Relaxed structures: amorphous Ge30As27Te35.3Se7.7

A learned potential made each cell by melting and quenching, and set its density. DFT then relaxed only the atoms.

A cell of the glass (As22Ge24Se6Te28), relaxed in r2SCAN-D3:
80
Lattice="13.5048 0 0 0 13.5048 0 0 0 13.5048" pbc="T T T"
Ge 1.274 2.789 0.044
Se 3.557 7.939 0.295
Ge 8.981 4.823 0.993
Te 8.564 10.161 0.973
Te 5.041 11.59 1.013
Ge 0.91 10.767 1.157
As 11.481 13.434 1.413
Ge 2.205 6.386 1.547
Ge 3.218 9.867 1.718
Te 9.837 7.072 2.042
As 12.042 4.165 2.217
As 12.215 11.204 2.242
Te 0.216 2.093 2.33
Te 9.726 2.818 2.477
Ge 5.502 6.775 2.537
Se 3.686 5.111 2.87
Te 0.122 7.219 3.14
Te 3.747 1.581 3.645
Te 6.422 2.228 3.625
Te 7.574 13.139 3.931
Te 4.145 8.873 3.973
As 12.923 5.036 4.305
Ge 8.723 7.347 4.449
As 12.674 11.617 4.649
As 11.572 0.32 4.746
Te 6.831 5.597 4.669
Te 7.72 9.831 4.694
As 1.547 12.213 4.678
Ge 2.072 7.694 5.297
As 10.72 7.191 5.984
Ge 3.098 2.087 6.135
Te 9.414 3.324 6.114
Ge 1.948 10.213 6.114
Ge 7.816 0.815 6.319
As 12.814 1.497 6.528
As 1.916 4.208 6.537
As 10.013 13.013 6.501
Ge 1.449 0.265 6.604
As 3.798 5.748 7.046
Se 4.158 10.758 7.092
Ge 7.884 9.682 7.367
Ge 9.762 5.634 7.633
Te 10.418 9.206 7.57
As 4.931 1.948 7.7
As 5.743 4.301 7.807
Te 0.179 10.633 8.059
As 11.461 0.377 8.302
Ge 10.192 2.472 8.448
Te 6.336 8.018 8.716
Te 7.779 11.972 8.666
As 1.567 3.735 8.94
As 1.314 12.789 8.913
Te 11.703 4.513 9.004
Ge 3.271 11.345 9.217
As 2.888 5.831 9.403
Ge 8.45 6.727 9.531
As 3.503 2.331 9.708
Te 7.982 2.381 9.886
As 4.827 4.399 10.15
Te 12.85 7.282 10.363
Te 4.859 13.023 10.659
Te 3.127 9.377 10.857
Ge 8.177 4.713 11.045
Ge 0.376 9.664 11.124
Te 9.566 8.339 11.34
Ge 6.986 11.509 11.252
Te 11.233 11.692 11.39
Te 13.379 2.009 11.498
Te 10.461 4.412 12.354
As 7.284 9.24 12.389
Se 7.794 13.37 12.536
As 1.347 12.043 12.649
Ge 12.285 6.559 12.844
Ge 12.765 13.321 12.762
Ge 3.513 13.105 13.024
Se 1.323 5.161 13.101
Te 6.69 4.802 13.201
Ge 9.717 12.268 13.448
Te 3.796 2.166 13.453
Se 0.052 8.873 13.493

A cell of the glass (As22Ge24Se6Te29), relaxed in r2SCAN-D3:
81
Lattice="13.5732 0 0 0 13.5732 0 0 0 13.5732" pbc="T T T"
Ge 0.476 7.558 0.21
Te 8.437 4.758 0.467
Te 11.307 1.691 0.619
Se 5.209 13.325 0.604
Ge 3.343 7.639 0.739
Ge 7.333 1.063 0.88
Te 5.575 9.296 1.102
Ge 6.1 4.819 1.65
Te 13.115 5.175 1.671
Te 9.701 8.771 1.654
Se 13.391 9.329 1.708
Ge 3.745 1.27 1.794
Ge 1.988 10.332 1.915
As 10.998 12.996 1.963
Te 8.435 12.788 2.542
Te 1.827 12.817 2.573
Te 6.144 2.553 2.931
As 9.125 6.605 2.96
As 3.32 6.837 3.131
As 5.744 6.56 3.398
Ge 11.373 5.701 3.568
Ge 3.561 9.233 3.705
As 11.263 0.128 4.332
Te 10.749 3.274 4.52
Te 0.252 0.786 4.749
Te 5.974 9.95 4.718
Te 3.308 3.561 4.972
Te 11.686 11.057 5.008
Ge 9.536 7.908 5.051
Te 12.146 7.593 5.205
Ge 5.35 5.149 5.401
As 1.296 5.201 5.422
As 9.159 10.374 5.393
As 7.623 4.229 5.786
Se 2.019 9.301 5.869
Te 5.399 0.138 6.299
Ge 12.59 2.506 6.303
Ge 2.286 7.019 6.845
As 7.888 0.715 7.024
Ge 5.49 11.064 7
Te 8.376 6.479 7.129
Se 0.286 4.21 7.436
Ge 10.828 5.208 7.418
Te 4.765 6.7 7.423
Ge 3.146 10.523 7.749
Te 1.828 12.764 7.689
As 9.232 9.73 7.8
As 11.073 1.438 7.956
As 7.449 2.994 7.966
Ge 3.88 0.579 8.508
As 7.12 10.614 8.813
Te 10.579 11.738 8.794
As 9.761 3.351 8.857
Se 3.442 2.769 9.139
Te 12.819 8.405 9.068
As 1.46 7.02 9.153
Ge 7.795 12.975 9.178
Ge 11.321 6.263 9.677
Ge 2.667 9.089 9.812
Te 12.727 1.425 10.034
Te 5.229 12.977 10.328
As 0.129 11.867 10.692
Te 9.138 7.191 10.851
Se 4.692 8.607 10.979
As 10.508 10.286 11.078
Te 5.46 5.311 11.163
Ge 4.808 2.579 11.26
Ge 8.144 4.643 11.346
Te 8.555 0.742 11.352
Te 12.575 4.852 11.495
As 1.04 9.663 11.573
Ge 11.112 0.418 11.9
Te 1.84 13.281 12.129
As 4.97 10.577 12.394
Te 8.377 10.847 12.449
As 11.96 11.728 12.441
As 2.584 10.922 13.041
Te 2.859 3.227 13.186
Ge 7.979 8.237 13.261
As 11.775 6.491 13.374
Ge 4.336 5.362 13.541

A cell of the glass (As22Ge25Se7Te29), relaxed in r2SCAN-D3:
83
Lattice="13.679 0 0 0 13.679 0 0 0 13.679" pbc="T T T"
As 8.515 0.861 0.179
Te 1.133 2.679 0.214
Te 13.455 10.948 0.406
As 12.025 5.088 0.524
Te 10.125 8.765 0.574
Ge 12.449 7.529 0.729
As 4.751 0.581 0.814
Ge 2.407 10.445 0.826
As 6.598 2.26 1.026
Te 7.124 5.69 1.606
Ge 4.415 5.829 1.597
Te 10.496 1.648 1.723
As 0.253 4.511 1.945
Te 0.68 0.412 2.529
As 10.416 4.116 2.616
Ge 2.595 12.26 2.646
Ge 2.103 8.998 2.896
Te 3.775 3.498 3.034
As 13.481 7.82 3.051
Ge 10.105 9.526 3.106
Te 9.091 11.926 3.179
Te 4.943 13.237 3.233
As 6.101 9.562 3.46
As 12.54 3.38 3.626
Te 4.246 7.555 3.738
As 12.442 9.86 3.888
As 7.563 1.614 3.988
As 8.252 8.095 4.011
Se 2.078 10.826 4.493
Ge 5.694 2.989 4.767
Ge 9.062 3.473 4.872
Ge 13.204 5.496 4.945
Te 7.018 5.181 5.103
Ge 1.84 3.959 5.196
Te 10.754 6.728 5.446
Se 5.81 10.229 5.745
Ge 9.538 12.401 5.722
Te 11.97 13.269 6.065
Ge 7.841 0.522 6.2
Te 2.118 1.351 6.184
Ge 7.83 9.062 6.235
Se 0.854 7.875 6.433
Ge 12.235 8.936 6.38
Se 3.548 5.214 6.451
Ge 4.602 1.929 6.712
Se 9.4 10.528 7.24
As 5.657 13.441 7.165
Te 13.032 4.105 7.363
Te 9.012 2.398 7.631
Ge 10.524 5.453 7.907
Te 7.613 7.075 7.998
Ge 0.431 6.366 8.225
Se 0.945 11.786 8.374
Ge 2.781 5.491 8.68
Ge 12.159 12.493 8.672
As 5.139 2.999 8.877
Ge 1.814 0.583 9.106
Te 11.966 7.266 9.442
As 5.536 0.595 9.523
Te 12.902 1.282 9.682
As 2.805 3.253 9.736
Te 8.201 0.406 9.859
Te 7.447 8.631 10.31
Te 3.917 10.382 10.325
Ge 1.494 11.25 10.65
As 3.409 6.891 10.714
Te 10.196 4.08 11.106
As 13.155 10.104 11.629
Ge 5.752 7.196 11.703
Ge 8.645 2.234 11.774
As 2.995 4.687 11.833
Te 0.248 4.55 11.933
Te 10.487 12.323 11.862
Te 2.216 13.458 11.976
As 11.757 0.779 12.17
Te 6.077 3.248 12.244
As 0.088 7.748 12.229
As 7.358 5.537 12.688
Ge 4.34 10.848 12.881
Se 5.95 12.636 13.177
Te 2.386 7.747 13.472
Ge 0.085 13.677 13.582
Te 5.958 8.941 13.664

A cell of the glass (As22Ge24Se6Te28), relaxed in r2SCAN-D3:
80
Lattice="13.5048 0 0 0 13.5048 0 0 0 13.5048" pbc="T T T"
Se 3.695 0.369 0.126
As 9.725 2.089 0.227
Ge 1.847 4.118 0.244
Ge 3.454 8.255 0.43
As 12.85 4.57 0.466
As 12.058 2.261 1.077
Te 9.251 9.365 1.217
Te 12.393 11.665 1.735
Te 5.601 7.598 1.758
Ge 10.017 6.793 1.928
Ge 1.425 11.224 1.962
Te 1.476 8.617 2.122
Ge 6.872 9.965 2.381
Ge 2.585 3.819 2.632
Te 1.294 1.557 2.785
Te 11.077 3.48 3.186
Te 5.124 3.641 3.232
Se 8.385 6.461 3.805
As 9.544 13.286 3.83
Se 1.462 5.29 4.193
As 4.293 0.224 4.343
Ge 8.063 8.771 4.315
Te 2.15 12.1 4.505
Te 12.118 13.452 4.588
Ge 13.152 2.585 4.715
As 10.303 9.752 4.775
Te 8.429 1.775 5.091
As 6.163 12.281 5.119
Ge 5.222 6.91 5.526
Te 2.923 9.557 5.471
As 9.104 11.692 5.715
Ge 4.609 3.492 5.8
Te 11.638 5.357 5.941
Ge 2.607 4.884 6.272
As 13.073 7.466 6.548
As 4.148 1.224 6.632
Te 6.766 4.78 6.636
Ge 5.003 10.687 6.59
As 1.422 1.302 6.739
Ge 6.744 0.576 6.783
Te 6.804 8.753 6.825
Ge 11.034 8.794 6.937
Ge 11.071 12.673 6.868
Se 3.395 6.932 7.244
Te 1.146 3.531 8.032
Te 12.368 10.8 8.022
Te 11.108 1.391 8.22
As 9.528 7.361 8.329
Te 1.822 12.749 8.415
As 10.969 5.394 8.496
As 7.882 12.771 8.687
Ge 4.151 11.531 8.786
As 13.189 6.478 8.857
Se 4.055 4.091 9.237
Ge 6.287 4.923 9.309
Ge 9.143 0.997 9.934
As 12.644 8.567 10.064
Te 3.059 9.557 10.16
Ge 4.277 1.89 10.377
As 8.064 3.301 10.382
Te 9.556 10.507 10.513
Te 5.969 12.374 10.46
Te 6.414 7.159 10.571
As 10.302 8.015 10.563
Te 12.136 4.574 11.422
As 0.696 12.092 11.573
Te 0.098 1.121 11.82
As 10.072 0.185 12.164
Te 6.228 2.736 12.152
Ge 9.677 4.024 12.233
Ge 2.55 2.062 12.285
Te 2.94 6.133 12.402
Ge 7.725 10.075 12.401
As 4.086 10.222 12.492
Te 13.223 8.484 12.66
As 12.271 10.978 12.731
Ge 6.04 5.716 12.943
Se 8.748 5.928 13.317
Ge 2.431 11.888 13.282
Te 7.957 12.649 13.29

A cell of the glass (As22Ge25Se6Te29), relaxed in r2SCAN-D3:
82
Lattice="13.6208 0 0 0 13.6208 0 0 0 13.6208" pbc="T T T"
As 12.108 5.093 0.052
Ge 10.875 8.887 0.388
Ge 2.357 9.411 0.399
Te 1.656 6.783 0.65
Te 3.42 12.358 0.676
Ge 6.8 7.999 0.841
Te 10.681 12.521 1.032
Ge 12.097 1.104 1.109
Ge 6.697 0.837 1.245
Ge 4.209 1.383 1.151
Se 1.093 3.11 1.437
As 8.556 3.944 1.793
Te 5.285 4.463 2.031
Te 11.236 3.642 2.099
Se 7.054 12.083 2.064
As 0.674 0.849 2.233
Te 4.683 8.922 2.185
Te 0.604 10.451 2.15
Te 12.295 8.609 2.64
Te 8.53 7.464 2.72
Ge 2.768 3.904 2.991
As 7.634 2.112 3.161
Ge 9.223 12.49 3.167
Ge 5.644 10.846 3.714
As 1.316 5.535 4.094
As 9.633 1.048 4.155
Te 3.51 1.908 4.442
As 13.126 1.316 4.465
Te 9.728 10.48 4.716
Te 3.381 11.725 4.66
Te 7.042 7.342 5.087
Te 13.19 12.385 5.135
Te 11.278 6.086 5.379
As 2.913 6.848 5.449
Ge 7.249 10.002 5.435
Te 7.971 4.068 5.909
As 1.051 8.387 5.91
Se 6.462 13.537 5.949
As 1.344 1.898 6.014
As 0.816 4.292 6.183
Ge 8.726 0.535 6.431
Ge 9.065 6.297 6.902
As 2.983 5.007 7.15
As 12.926 7.067 7.189
Ge 3.798 11.146 7.21
Ge 12.048 13.121 7.417
Te 12.08 2.039 7.541
As 9.785 12.139 7.483
As 11.795 9.239 7.603
Ge 6.178 10.298 7.671
As 8.772 2.54 7.903
Ge 2.096 9.468 7.87
Ge 5.765 0.13 8.267
Te 5.972 7.755 8.306
As 3.381 13.225 8.476
Te 6.381 2.437 9.103
Ge 3.454 7.869 9.114
Ge 0.008 9.86 9.137
As 1.919 5.999 9.157
Te 9.979 8.765 9.384
Ge 6.958 11.979 9.423
Te 13.393 12.413 9.558
Te 11.487 4.748 9.815
Te 9.359 12.781 10.005
As 3.312 11.853 10.561
Se 2.948 4.632 10.858
Ge 11.424 7.153 10.872
As 13.571 8.459 11.216
Se 3.821 8.458 11.388
Te 5.723 11.665 11.64
Te 7.044 4.782 11.676
Te 4.224 1.775 12.129
Ge 10.969 3.569 12.098
Te 12.43 1.438 12.156
As 2.391 13.53 12.178
Te 12.224 10.379 12.327
Ge 3.436 6.353 12.447
Se 8.007 0.917 12.821
Ge 8.629 3.181 13.03
As 10.312 6.694 13.059
Te 8.376 9.601 13.065
Ge 5.641 5.928 13.516

A cell of the glass (As22Ge24Se6Te29), relaxed in r2SCAN-D3:
81
Lattice="13.5732 0 0 0 13.5732 0 0 0 13.5732" pbc="T T T"
Te 12.902 2.483 0.281
Ge 1.517 7.289 0.457
Ge 12.121 4.968 0.61
Te 3.419 5.394 0.743
Te 9.548 5.308 0.795
Ge 6.842 13.371 0.807
Ge 10.147 9.954 1.115
As 3.507 12.365 1.126
Te 7.928 8.611 1.218
As 2.52 10.045 1.207
Te 6.435 2.291 1.454
Ge 9.222 2.574 1.483
Te 12.602 12.722 1.491
Te 12.293 8.7 1.923
As 9.989 12.307 1.941
Te 4.629 9.124 2.559
Te 2.508 2.111 2.837
Te 13.319 5.406 2.889
Ge 4.076 6.585 2.946
As 13.497 10.796 2.943
Ge 13.422 2.623 3.032
Te 6.946 11.871 2.961
As 6.208 5.388 3.36
Ge 10.381 5.583 3.654
Te 7.743 7.534 3.837
Te 9.814 2.989 4.103
As 5.209 13.215 4.387
As 6.643 1.65 4.776
Te 9.769 9.999 5.092
Ge 12.159 10.938 5.053
As 3.123 5.881 5.184
Te 11.665 13.515 5.261
Ge 2.491 2.08 5.374
Te 2.359 10.027 5.495
As 5.442 5.229 5.792
As 4.828 2.793 6.049
Te 0.343 3.48 6.101
Te 13.096 7.123 6.187
Ge 9.243 12.46 6.23
Se 2.249 13.424 6.272
As 6.089 12.217 6.493
Te 9.371 5.704 6.58
Ge 3.307 7.901 6.595
Ge 0.019 9.666 6.666
As 7.279 0.733 7.1
Se 5.628 8.599 7.13
Ge 13.03 0.714 7.499
Ge 4.18 13.174 7.756
Se 10.646 2.026 7.96
As 5.164 1.858 8.307
Ge 10.891 4.489 8.292
Ge 9.726 7.866 8.333
Ge 0.891 4.48 8.531
As 9.709 11.462 8.477
As 12.775 6.268 8.639
Ge 12.068 12.225 8.801
Ge 7.278 7.41 9.011
As 2.495 7.864 8.956
Te 3.308 5.366 9.179
Ge 4.531 9.37 9.238
Te 13.444 10.019 9.226
Te 6.718 4.79 9.413
As 3.524 11.682 9.698
As 8.457 13.061 9.79
Te 0.259 2.594 10.114
Ge 9.228 4.657 10.098
Ge 10.214 1.171 10.227
Se 9.577 6.893 10.791
Se 6.233 8.723 10.753
As 5.273 12.835 11.048
Te 12.137 13.303 11.192
Te 3.806 1.294 11.713
Se 9.633 2.939 11.721
As 8.411 11.629 11.883
Te 10.432 10.039 12.094
Te 13.356 6.135 12.189
Ge 1.308 3.771 12.341
Te 2.57 9.159 12.334
Te 1.85 13.377 12.928
As 5.386 11.702 13.22
As 9.15 13.399 13.502
